Relaxed point defects in MgBeSi2As4 (I-4)

Each is one defect in a periodic cell, named by the atoms that it adds and removes. Nearby atoms may have rearranged, and its site needn't be the most stable one. Unless it was free, the lattice is the bulk crystal's, which may come from another functional.

Ta in place of one Si atom (As24Be6Mg6Si11Ta, charge +1), loosely relaxed in r2SCAN:
48
Lattice="2.7886 -8.3659 -5.4396 2.7886 8.3659 -5.4396 8.3659 -2.7886 5.4396" pbc="T T T"
Be 5.573 -2.723 -8.187
Be 5.552 2.779 -8.12
As 6.727 -4.273 -6.901
As 4.29 -1.376 -6.911
As 9.88 -1.33 -6.897
As 6.865 1.348 -6.867
As 4.28 4.239 -6.868
Mg 8.388 -2.849 -5.507
Si 5.625 -0.087 -5.478
Si 5.492 -5.602 -5.382
Mg 13.921 -2.762 -5.42
Mg 2.828 2.75 -5.4
Mg 8.335 2.811 -5.369
As 6.922 -6.842 -3.997
As 4.169 -4.303 -3.957
As 9.82 -4.317 -3.996
As 6.954 -1.364 -4.006
As 12.483 -1.27 -3.968
As 4.257 1.125 -3.981
As 9.803 1.263 -3.984
As 6.897 4.46 -3.967
As 4.236 6.905 -3.983
Si 5.595 -8.34 -2.713
Be 8.349 -5.564 -2.713
Si 5.558 -2.81 -2.73
Si 11.168 -2.81 -2.729
Be 8.442 -0.123 -2.747
Be 2.679 -0.036 -2.73
Ta 5.606 2.765 -2.713
Si 11.14 2.77 -2.708
As 9.635 -7.007 -1.463
As 4.062 -1.409 -1.503
As 1.471 1.441 -1.466
As 7.258 1.415 -1.466
As 9.67 4.155 -1.463
As 7.046 -4.136 -1.438
As 9.693 -1.494 -1.428
Mg 5.572 0.042 -0.052
Si 8.37 -8.356 0.001
Mg 11.136 -5.579 0
Si 8.346 -2.795 -0.001
Si 2.762 -2.704 -0.048
Si 8.447 2.802 0.031
As 9.661 -4.098 1.44
As 7.037 -1.446 1.409
As 9.771 1.499 1.474
Be 5.664 -2.707 2.723
Si 8.366 0.032 2.723

Ta in place of one Si atom (As24Be6Mg6Si11Ta, charge -1, atomic moments summing to 1.3 μB), loosely relaxed in r2SCAN:
48
Lattice="2.7886 -8.3659 -5.4396 2.7886 8.3659 -5.4396 8.3659 -2.7886 5.4396" pbc="T T T"
Mg 5.572 0.014 -10.869
Be 5.591 -2.759 -8.167
Be 5.537 2.785 -8.095
As 4.293 -1.402 -6.942
As 9.887 -1.323 -6.886
As 6.844 1.323 -6.858
As 6.743 -4.19 -6.841
As 4.279 4.261 -6.847
Mg 8.379 -2.832 -5.475
Si 5.553 -0.082 -5.469
Si 5.505 -5.538 -5.398
Mg 2.812 2.737 -5.424
Mg 8.335 2.811 -5.394
As 6.9 -6.836 -3.997
As 9.834 -4.338 -4.021
As 6.936 -1.334 -4.008
As 12.489 -1.282 -3.969
As 4.188 1.141 -4.029
As 9.802 1.262 -3.986
As 6.984 4.448 -4.005
As 4.243 6.889 -3.988
As 4.152 -4.302 -3.929
Be 2.713 -0.027 -2.762
Si 5.582 -8.345 -2.71
Be 8.36 -5.567 -2.733
Si 5.551 -2.785 -2.73
Si 11.158 -2.833 -2.733
Be 8.427 -0.101 -2.734
Ta 5.595 2.773 -2.712
Si 11.128 2.774 -2.697
As 9.655 -7.01 -1.467
As 7.058 -4.134 -1.462
As 9.677 -1.5 -1.457
As 4.056 -1.39 -1.506
As 1.491 1.444 -1.455
As 7.246 1.349 -1.438
As 9.651 4.145 -1.445
Si 8.378 -8.347 0.006
Mg 11.147 -5.569 0.008
Si 8.341 -2.79 0
Si 2.827 -2.719 -0.019
Mg 5.574 0.049 -0.04
Si 8.435 2.728 0.011
As 9.654 -4.098 1.447
As 7.039 -1.446 1.433
As 9.793 1.502 1.47
Be 5.644 -2.712 2.711
Si 8.401 0.03 2.714

Ta in place of one Si atom (As24Be6Mg6Si11Ta, charge -3), loosely relaxed in r2SCAN:
48
Lattice="2.7886 -8.3659 -5.4396 2.7886 8.3659 -5.4396 8.3659 -2.7886 5.4396" pbc="T T T"
Be 5.55 -2.849 -8.276
As 4.234 -1.433 -7.12
As 9.895 -1.305 -6.966
As 6.774 1.407 -7.008
As 6.785 -4.089 -6.874
As 4.277 4.196 -6.895
Mg 2.822 -2.708 -5.457
Mg 8.282 -2.6 -5.479
Ta 5.505 -0.054 -5.495
Si 5.573 -5.476 -5.431
Mg 13.917 -2.782 -5.419
Mg 2.914 2.604 -5.447
Mg 8.243 2.715 -5.39
Si 5.538 5.554 -5.413
As 6.976 -6.815 -4.11
As 9.725 -4.236 -4.136
As 4.246 -4.201 -3.979
As 12.453 -1.237 -4.035
As 9.815 1.262 -3.996
As 4.224 6.856 -4
As 6.945 -1.239 -3.851
As 6.855 4.274 -3.939
As 4.215 1.242 -3.798
Si 5.608 -8.29 -2.784
Be 2.786 -5.493 -2.789
Be 8.362 -5.526 -2.775
Si 11.082 -2.786 -2.804
Be 8.448 -0.048 -2.664
Si 11.147 2.775 -2.695
Be 8.349 5.568 -2.732
Si 5.647 -2.785 -2.605
Be 2.735 0.047 -2.581
Si 5.493 2.818 -2.584
As 9.664 -6.939 -1.512
As 7.159 1.442 -1.488
As 9.642 4.149 -1.476
As 7.083 -4.253 -1.375
As 4.019 -1.473 -1.405
As 9.649 -1.504 -1.435
As 1.467 1.502 -1.387
Si 8.38 -8.323 -0.071
Mg 5.616 -0.002 -0.081
Si 8.366 -2.833 0.029
Si 8.37 2.786 -0.014
As 9.752 1.422 1.323
As 7.015 -1.505 1.448
As 9.728 -4.064 1.51
Si 8.39 0.02 2.709

Ta in place of one Si atom (As24Be6Mg6Si11Ta, charge -2, atomic moments summing to 0.8 μB), relaxed in r2SCAN:
48
Lattice="2.7886 -8.3659 -5.4396 2.7886 8.3659 -5.4396 8.3659 -2.7886 5.4396" pbc="T T T"
Be 5.556 -2.845 -8.236
As 4.248 -1.399 -7.098
As 6.877 1.396 -7.053
As 6.802 -4.125 -6.868
As 9.876 -1.314 -6.937
As 4.287 4.19 -6.887
Mg 2.832 -2.725 -5.467
Mg 8.276 -2.638 -5.454
Ta 5.573 -0.037 -5.504
Si 5.576 -5.513 -5.431
Mg 13.927 -2.791 -5.413
Mg 2.883 2.657 -5.404
Mg 8.285 2.717 -5.39
Si 5.558 5.551 -5.42
As 6.98 -6.845 -4.083
As 9.736 -4.259 -4.117
As 4.259 -4.215 -3.986
As 12.458 -1.263 -4.019
As 9.811 1.249 -3.97
As 4.237 6.846 -3.993
As 6.869 4.262 -3.945
As 6.936 -1.281 -3.819
As 4.253 1.251 -3.821
Si 5.617 -8.326 -2.796
Be 8.372 -5.555 -2.757
Be 2.796 -5.505 -2.796
Si 11.082 -2.809 -2.791
Si 11.153 2.764 -2.695
Be 8.355 5.567 -2.724
Si 5.652 -2.812 -2.604
Be 8.439 -0.065 -2.642
Be 2.754 0.028 -2.616
Si 5.512 2.804 -2.594
As 9.656 -6.963 -1.48
As 7.152 1.434 -1.477
As 9.647 4.132 -1.455
As 7.097 -4.253 -1.376
As 4.045 -1.478 -1.418
As 9.678 -1.497 -1.411
As 1.479 1.471 -1.401
Mg 5.63 -0.021 -0.068
Si 8.37 -8.334 -0.043
Si 8.371 -2.83 0.028
Si 8.371 2.77 0.001
As 9.736 1.436 1.371
As 9.729 -4.08 1.499
As 7.029 -1.516 1.462
Si 8.383 0.013 2.73

Ta in place of one Si atom (As24Be6Mg6Si11Ta, atomic moments summing to 0.6 μB), loosely relaxed in r2SCAN:
48
Lattice="2.7886 -8.3659 -5.4396 2.7886 8.3659 -5.4396 8.3659 -2.7886 5.4396" pbc="T T T"
Be 5.603 -2.753 -8.148
Be 5.532 2.783 -8.093
As 4.296 -1.396 -6.913
As 9.875 -1.334 -6.892
As 6.855 1.327 -6.867
As 4.266 4.26 -6.853
As 6.742 -4.255 -6.84
Mg 8.39 -2.846 -5.478
Si 5.601 -0.091 -5.471
Si 5.473 -5.571 -5.379
Mg 13.925 -2.769 -5.421
Si 11.152 0.008 -5.43
Mg 2.81 2.752 -5.401
Mg 8.343 2.801 -5.399
As 6.896 -6.841 -3.997
As 9.835 -4.329 -3.995
As 6.945 -1.357 -3.998
As 12.484 -1.277 -3.962
As 4.241 1.149 -4.018
As 9.793 1.263 -3.978
As 6.936 4.436 -4.03
As 4.226 6.894 -3.979
As 4.144 -4.304 -3.924
Be 2.692 -0.009 -2.76
Si 5.583 -8.35 -2.714
Be 8.347 -5.57 -2.725
Si 5.544 -2.796 -2.722
Si 11.167 -2.822 -2.72
Be 8.415 -0.107 -2.723
Ta 5.597 2.785 -2.716
Si 11.13 2.778 -2.705
As 9.631 -7.011 -1.457
As 7.05 -4.134 -1.456
As 4.045 -1.387 -1.514
As 1.468 1.439 -1.462
As 9.66 4.158 -1.457
As 9.684 -1.493 -1.435
As 7.249 1.422 -1.444
Mg 5.562 0.058 -0.06
Mg 11.134 -5.578 0.009
Si 8.332 -2.787 -0.004
Si 2.783 -2.698 -0.035
Si 8.458 2.773 0.037
As 9.651 -4.088 1.437
As 7.022 -1.44 1.415
As 9.783 1.502 1.497
Be 5.638 -2.725 2.706
Si 8.371 0.032 2.724

Ta in place of one Si atom (As24Be6Mg6Si11Ta, charge +1), relaxed in HSE06:
48
Lattice="2.7886 -8.3659 -5.4396 2.7886 8.3659 -5.4396 8.3659 -2.7886 5.4396" pbc="T T T"
Be 5.571 -2.72 -8.192
Be 5.555 2.778 -8.127
As 6.726 -4.272 -6.911
As 4.29 -1.371 -6.917
As 9.881 -1.336 -6.901
As 6.862 1.349 -6.874
As 4.283 4.234 -6.877
Mg 8.385 -2.844 -5.5
Si 5.618 -0.077 -5.48
Si 5.5 -5.602 -5.383
Mg 13.927 -2.77 -5.424
Mg 2.829 2.754 -5.401
Mg 8.331 2.806 -5.371
As 6.926 -6.843 -3.992
As 4.177 -4.305 -3.954
As 9.816 -4.316 -3.989
As 6.944 -1.352 -4.007
As 12.488 -1.271 -3.972
As 4.265 1.13 -3.965
As 9.8 1.262 -3.983
As 6.893 4.457 -3.955
As 4.245 6.894 -3.983
Be 8.438 -0.121 -2.751
Si 5.593 -8.342 -2.712
Be 8.351 -5.567 -2.709
Si 5.561 -2.808 -2.726
Si 11.164 -2.804 -2.73
Be 2.682 -0.036 -2.727
Ta 5.603 2.772 -2.71
Si 11.141 2.769 -2.712
As 9.631 -7.012 -1.461
As 4.061 -1.409 -1.504
As 1.478 1.445 -1.467
As 7.26 1.427 -1.479
As 9.663 4.145 -1.465
As 7.048 -4.141 -1.437
As 9.687 -1.488 -1.428
Si 2.764 -2.715 -0.051
Mg 5.574 0.041 -0.052
Si 8.366 -8.36 0.002
Mg 11.139 -5.58 0
Si 8.344 -2.794 -0.001
Si 8.438 2.804 0.037
As 9.663 -4.094 1.441
As 7.037 -1.449 1.416
As 9.77 1.5 1.474
Be 5.665 -2.711 2.727
Si 8.367 0.033 2.723

Ta in place of one Si atom (As24Be6Mg6Si11Ta, atomic moments summing to 0.6 μB), relaxed in HSE06:
48
Lattice="2.7886 -8.3659 -5.4396 2.7886 8.3659 -5.4396 8.3659 -2.7886 5.4396" pbc="T T T"
Be 5.598 -2.753 -8.152
Be 5.535 2.784 -8.102
As 6.739 -4.257 -6.85
As 4.297 -1.389 -6.921
As 9.874 -1.344 -6.897
As 6.849 1.329 -6.871
As 4.271 4.255 -6.862
Mg 8.38 -2.841 -5.47
Si 5.589 -0.079 -5.469
Si 5.487 -5.572 -5.375
Mg 13.932 -2.778 -5.423
Si 11.148 0.001 -5.431
Mg 2.809 2.756 -5.407
Mg 8.339 2.8 -5.401
As 6.903 -6.845 -3.989
As 9.831 -4.327 -3.991
As 6.933 -1.339 -3.997
As 12.486 -1.278 -3.966
As 4.244 1.16 -4.006
As 9.794 1.264 -3.979
As 6.93 4.433 -4.016
As 4.239 6.88 -3.977
As 4.151 -4.306 -3.925
Be 2.701 -0.005 -2.756
Si 5.58 -8.352 -2.71
Be 8.351 -5.57 -2.721
Si 5.547 -2.793 -2.723
Si 11.163 -2.817 -2.722
Be 8.41 -0.098 -2.727
Ta 5.596 2.787 -2.708
Si 11.134 2.78 -2.71
As 9.628 -7.016 -1.457
As 7.053 -4.137 -1.458
As 4.046 -1.387 -1.515
As 1.482 1.444 -1.457
As 7.247 1.43 -1.454
As 9.652 4.146 -1.458
As 9.675 -1.485 -1.441
Mg 5.568 0.055 -0.056
Mg 11.137 -5.577 0.007
Si 8.333 -2.786 -0.005
Si 2.788 -2.709 -0.039
Si 8.447 2.771 0.04
As 9.657 -4.081 1.439
As 7.023 -1.448 1.423
As 9.779 1.501 1.499
Be 5.637 -2.733 2.71
Si 8.371 0.026 2.728

Ta in place of one Si atom (As24Be6Mg6Si11Ta, charge -1, atomic moments summing to 1.3 μB), relaxed in HSE06:
48
Lattice="2.7886 -8.3659 -5.4396 2.7886 8.3659 -5.4396 8.3659 -2.7886 5.4396" pbc="T T T"
Mg 5.578 0.004 -10.873
Be 5.587 -2.766 -8.162
Be 5.539 2.786 -8.101
As 6.749 -4.194 -6.855
As 4.298 -1.395 -6.946
As 9.881 -1.329 -6.895
As 6.841 1.328 -6.86
As 4.286 4.258 -6.852
Mg 8.366 -2.824 -5.466
Si 5.543 -0.065 -5.466
Si 5.519 -5.532 -5.4
Mg 2.786 -2.784 -5.433
Mg 2.81 2.741 -5.428
Mg 8.331 2.813 -5.39
As 6.904 -6.836 -3.996
As 9.83 -4.338 -4.02
As 6.921 -1.314 -4.001
As 12.491 -1.282 -3.973
As 4.187 1.151 -4.015
As 9.804 1.261 -3.984
As 6.976 4.444 -3.987
As 4.251 6.873 -3.984
As 4.161 -4.307 -3.925
Be 2.722 -0.026 -2.765
Si 5.576 -8.344 -2.712
Be 8.364 -5.569 -2.732
Si 5.556 -2.785 -2.725
Si 11.157 -2.83 -2.734
Be 8.417 -0.085 -2.73
Ta 5.594 2.773 -2.714
Si 11.134 2.775 -2.702
As 9.651 -7.016 -1.466
As 7.061 -4.143 -1.462
As 9.669 -1.492 -1.467
As 4.054 -1.392 -1.508
As 1.506 1.449 -1.451
As 9.644 4.134 -1.452
As 7.238 1.36 -1.447
Si 8.372 -8.356 0.003
Si 8.341 -2.79 -0.006
Si 2.833 -2.729 -0.017
Mg 5.58 0.042 -0.037
Si 8.428 2.728 0.011
As 9.658 -4.093 1.445
As 7.044 -1.452 1.442
As 9.789 1.504 1.473
Be 5.64 -2.716 2.708
Si 8.404 0.026 2.72
